Relaxed point defects in Dy3NiGe2 (Pnma)

Each is one defect in a periodic cell, named by the atoms that it adds and removes. Nearby atoms may have rearranged, and its site needn't be the most stable one. Unless it was free, the lattice is the bulk crystal's, which may come from another functional.

One Ni vacancy (Dy36Ge24Ni11, net moment 9.9 μB), relaxed in r2SCAN:
71
Lattice="0 0 11.2536 11.3411 0 0 0 12.4325 0" pbc="T T T"
Ge 9.147 5.177 0.041
Ge 9.147 9.328 0.041
Ge 9.171 1.036 0.059
Dy 4.31 1.036 0.644
Dy 4.314 5.177 0.642
Dy 4.314 9.327 0.642
Dy 0.662 5.18 1.439
Dy 0.662 9.325 1.439
Dy 0.651 1.036 1.496
Ni 7.123 1.036 1.491
Ni 7.127 5.18 1.501
Ni 7.127 9.325 1.501
Ge 5.868 3.113 2.117
Ge 5.884 7.252 2.106
Ge 5.868 11.392 2.117
Dy 8.842 3.11 2.23
Dy 8.848 7.252 2.204
Dy 8.842 11.395 2.23
Dy 3.148 3.039 3.412
Dy 3.183 7.252 3.417
Dy 3.148 11.466 3.412
Ge 0.179 3.146 3.509
Ge 0.223 7.252 3.525
Ge 0.179 11.359 3.509
Ni 1.472 5.177 4.133
Ni 1.472 9.328 4.133
Dy 6.322 1.036 4.201
Dy 6.325 5.176 4.194
Dy 6.325 9.329 4.194
Dy 9.986 1.036 4.98
Dy 9.984 5.2 4.991
Dy 9.984 9.305 4.991
Ge 3.532 1.036 5.603
Ge 3.494 5.164 5.559
Ge 3.494 9.341 5.559
Ge 7.873 3.106 5.671
Ge 7.848 7.252 5.696
Ge 7.873 11.399 5.671
Dy 1.355 3.135 6.257
Dy 1.364 7.252 6.261
Dy 1.355 11.369 6.257
Dy 5.021 3.099 7.071
Ni 9.903 3.108 7.102
Dy 5.009 7.252 7.06
Ni 9.886 7.252 7.132
Dy 5.021 11.405 7.071
Ni 9.903 11.396 7.102
Ge 11.154 1.036 7.693
Ge 11.137 5.181 7.733
Ge 11.137 9.324 7.733
Dy 8.179 1.036 7.844
Dy 8.171 5.172 7.854
Dy 8.171 9.332 7.854
Dy 2.507 1.036 9.015
Dy 2.494 5.172 9.044
Dy 2.494 9.332 9.044
Ge 5.473 1.036 9.171
Ge 5.457 5.176 9.151
Ge 5.457 9.328 9.151
Ni 4.211 3.106 9.768
Dy 10.687 3.1 9.812
Ni 4.213 7.252 9.753
Dy 10.677 7.252 9.822
Ni 4.211 11.399 9.768
Dy 10.687 11.405 9.812
Dy 7.024 3.105 10.631
Dy 7.018 7.252 10.62
Dy 7.024 11.4 10.631
Ge 2.179 3.097 11.208
Ge 2.191 7.252 11.201
Ge 2.179 11.408 11.208
